Relaxed point defects in KAlO2 (Pbca)

Each is one defect in a periodic cell, named by the atoms that it adds and removes. Nearby atoms may have rearranged, and its site needn't be the most stable one. Unless it was free, the lattice is the bulk crystal's, which may come from another functional.

Mg in place of one Al atom (Al31K32MgO64, charge +1, atomic moments summing to 1.7 μB), relaxed in r2SCAN:
128
Lattice="10.836 0 0 0 10.8847 0 0 0 15.4707" pbc="T T T"
O 2.32 2.338 0.247
O 5.815 7.746 0.229
O 0.385 7.766 0.236
O 7.731 2.359 0.274
K 6.74 5.311 0.95
K 1.36 10.771 0.913
Al 3.891 2.603 0.976
Al 9.311 2.605 0.991
K 1.326 5.307 0.957
Al 4.253 8.031 0.961
Al 9.651 8.036 0.971
K 6.813 10.771 0.963
O 4.462 1.073 1.625
O 9.87 1.07 1.64
O 3.677 6.504 1.615
O 9.056 6.511 1.612
O 3.772 3.742 2.302
O 9.238 3.75 2.312
O 4.405 9.173 2.276
O 9.753 9.184 2.286
K 1.109 2.569 2.829
K 1.626 8.065 2.787
K 6.515 2.618 2.868
Al 4.038 5.369 2.9
Al 9.438 5.388 2.902
K 7.026 8.044 2.86
Al 4.12 10.79 2.882
Al 9.513 10.802 2.911
O 2.444 0.095 3.377
O 5.688 5.605 3.437
O 0.248 5.731 3.416
O 7.872 0.196 3.461
O 10.586 0.146 4.282
O 5.148 0.176 4.273
O 8.393 5.624 4.288
O 2.976 5.669 4.265
K 3.81 2.592 4.846
Al 1.319 5.409 4.761
Al 6.74 5.372 4.819
K 9.733 8.034 4.85
Al 1.404 10.727 4.761
Al 6.796 10.811 4.818
K 9.22 2.581 4.85
K 4.327 8.056 4.856
O 1.059 3.765 5.291
O 6.502 3.748 5.441
O 1.624 9.108 5.396
O 7.049 9.189 5.433
O 1.866 0.942 6.035
O 7.12 1.064 6.115
O 0.964 6.477 6.109
O 6.372 6.515 6.097
K 9.446 10.691 6.735
Mg 1.158 2.579 6.763
Al 6.565 2.601 6.753
K 4.034 5.326 6.776
K 9.44 5.312 6.778
Al 1.527 8.013 6.761
Al 6.945 8.043 6.752
K 4.184 10.752 6.786
O 10.288 2.221 7.536
O 4.977 2.372 7.465
O 3.105 7.788 7.482
O 8.52 7.781 7.48
O 7.659 3.1 8.033
O 0.391 8.557 7.973
O 5.814 8.562 7.991
O 2.319 3.154 8.17
K 1.317 0.117 8.675
K 6.763 0.143 8.728
K 1.34 5.598 8.743
K 6.817 5.598 8.698
Al 4.24 8.305 8.719
Al 9.658 8.293 8.715
Al 9.224 2.834 8.777
Al 3.931 2.875 8.778
O 4.531 4.397 9.41
O 9.842 4.364 9.373
O 3.67 9.839 9.368
O 9.094 9.825 9.371
O 9.785 7.139 10.022
O 4.332 7.161 10.039
O 3.864 1.714 10.078
O 9.132 1.704 10.106
K 1.068 2.848 10.642
Al 9.511 5.524 10.649
K 1.61 8.302 10.611
K 7.038 8.278 10.602
Al 4.042 0.068 10.667
Al 9.439 0.067 10.67
K 6.526 2.864 10.682
Al 4.108 5.543 10.67
O 2.457 5.254 11.182
O 7.859 5.287 11.18
O 0.271 10.735 11.165
O 5.69 10.69 11.2
O 10.579 5.269 12.016
O 2.97 10.721 12.027
O 8.396 10.671 12.049
O 5.154 5.31 12.053
Al 1.316 0.084 12.554
Al 6.748 0.067 12.575
K 9.236 2.848 12.637
K 3.803 2.853 12.629
Al 1.394 5.522 12.551
Al 6.817 5.538 12.563
K 4.32 8.28 12.619
K 9.742 8.262 12.606
O 1.063 1.7 13.181
O 6.505 1.689 13.194
O 1.653 7.144 13.162
O 7.084 7.159 13.166
O 1.742 4.379 13.834
O 7.172 4.376 13.826
O 0.956 9.811 13.819
O 6.366 9.82 13.855
K 4.039 0.135 14.51
K 9.464 0.135 14.512
Al 1.177 2.852 14.492
Al 6.601 2.855 14.497
K 4.073 5.568 14.511
K 9.516 5.566 14.507
Al 1.53 8.285 14.481
Al 6.956 8.292 14.488
O 5.027 3.125 15.218
O 10.443 3.112 15.223
O 3.095 8.562 15.225
O 8.525 8.571 15.21

Mg in place of one Al atom (Al31K32MgO64, atomic moments summing to 0.8 μB), relaxed in r2SCAN:
128
Lattice="10.836 0 0 0 10.8847 0 0 0 15.4707" pbc="T T T"
O 2.316 2.334 0.24
O 5.81 7.727 0.212
O 0.38 7.76 0.223
O 7.721 2.375 0.287
K 1.356 10.77 0.916
Al 3.889 2.598 0.97
Al 9.308 2.61 0.997
K 1.317 5.304 0.979
K 6.738 5.303 0.958
Al 4.259 8.028 0.964
Al 9.65 8.037 0.968
K 6.817 10.77 0.965
O 4.457 1.067 1.619
O 9.861 1.067 1.635
O 3.673 6.506 1.624
O 9.053 6.509 1.605
O 3.773 3.737 2.296
O 9.255 3.757 2.319
O 4.439 9.171 2.276
O 9.767 9.177 2.289
K 1.113 2.536 2.838
K 1.627 8.078 2.788
K 6.507 2.608 2.881
Al 4.029 5.362 2.904
Al 9.439 5.399 2.909
K 7.031 8.041 2.864
Al 4.123 10.785 2.883
Al 9.52 10.796 2.91
O 2.447 0.069 3.372
O 5.679 5.602 3.442
O 0.237 5.775 3.432
O 7.876 0.182 3.464
O 5.153 0.189 4.272
O 10.593 0.152 4.275
O 2.967 5.637 4.273
O 8.381 5.642 4.286
Al 1.303 5.403 4.776
Al 6.733 5.371 4.823
Al 1.412 10.724 4.773
Al 6.798 10.808 4.822
K 3.795 2.59 4.871
K 9.231 2.57 4.857
K 4.309 8.049 4.859
K 9.756 8.033 4.859
O 1 3.748 5.251
O 6.514 3.744 5.438
O 1.612 9.087 5.376
O 7.041 9.184 5.436
O 1.866 0.937 6.048
O 7.126 1.06 6.119
O 0.977 6.453 6.146
O 6.357 6.512 6.101
K 9.468 10.698 6.734
Mg 1.16 2.587 6.757
Al 6.572 2.601 6.757
K 4.006 5.323 6.796
K 9.45 5.292 6.775
Al 1.528 8.01 6.754
Al 6.939 8.038 6.756
K 4.175 10.761 6.793
O 10.294 2.213 7.538
O 4.988 2.374 7.471
O 3.104 7.796 7.489
O 8.514 7.768 7.482
O 7.668 3.106 8.03
O 0.387 8.566 7.963
O 5.815 8.564 7.998
O 2.331 3.197 8.135
K 1.337 0.144 8.658
K 6.759 0.152 8.73
K 1.348 5.592 8.748
K 6.813 5.589 8.693
Al 4.239 8.308 8.725
Al 9.658 8.29 8.708
Al 9.23 2.823 8.773
Al 3.919 2.889 8.768
O 4.543 4.401 9.414
O 9.843 4.353 9.384
O 3.675 9.845 9.372
O 9.088 9.817 9.372
O 9.794 7.133 10.014
O 4.334 7.168 10.05
O 3.864 1.724 10.073
O 9.11 1.698 10.107
K 1.092 2.84 10.599
Al 9.512 5.522 10.649
K 1.614 8.312 10.597
K 7.035 8.278 10.6
Al 4.047 0.084 10.664
Al 9.434 0.064 10.667
K 6.513 2.862 10.668
Al 4.113 5.543 10.67
O 2.462 5.248 11.189
O 7.859 5.288 11.179
O 0.267 10.736 11.161
O 5.691 10.684 11.203
O 10.58 5.277 12.019
O 2.972 10.729 12.026
O 5.154 5.32 12.062
O 8.397 10.652 12.05
Al 1.316 0.091 12.547
Al 6.748 0.063 12.576
K 3.8 2.861 12.614
K 9.236 2.852 12.619
Al 1.397 5.528 12.553
Al 6.818 5.545 12.565
K 4.329 8.286 12.616
K 9.743 8.258 12.61
O 1.058 1.711 13.168
O 6.524 1.692 13.189
O 1.661 7.155 13.155
O 7.104 7.167 13.158
O 1.735 4.391 13.846
O 7.173 4.383 13.829
O 0.961 9.822 13.82
O 6.363 9.824 13.863
K 4.037 0.135 14.505
K 9.459 0.142 14.51
Al 1.173 2.854 14.487
Al 6.603 2.857 14.494
K 4.073 5.57 14.516
K 9.515 5.567 14.508
Al 1.531 8.292 14.479
Al 6.958 8.293 14.486
O 5.021 3.118 15.206
O 10.437 3.107 15.22
O 3.092 8.566 15.237
O 8.521 8.584 15.218
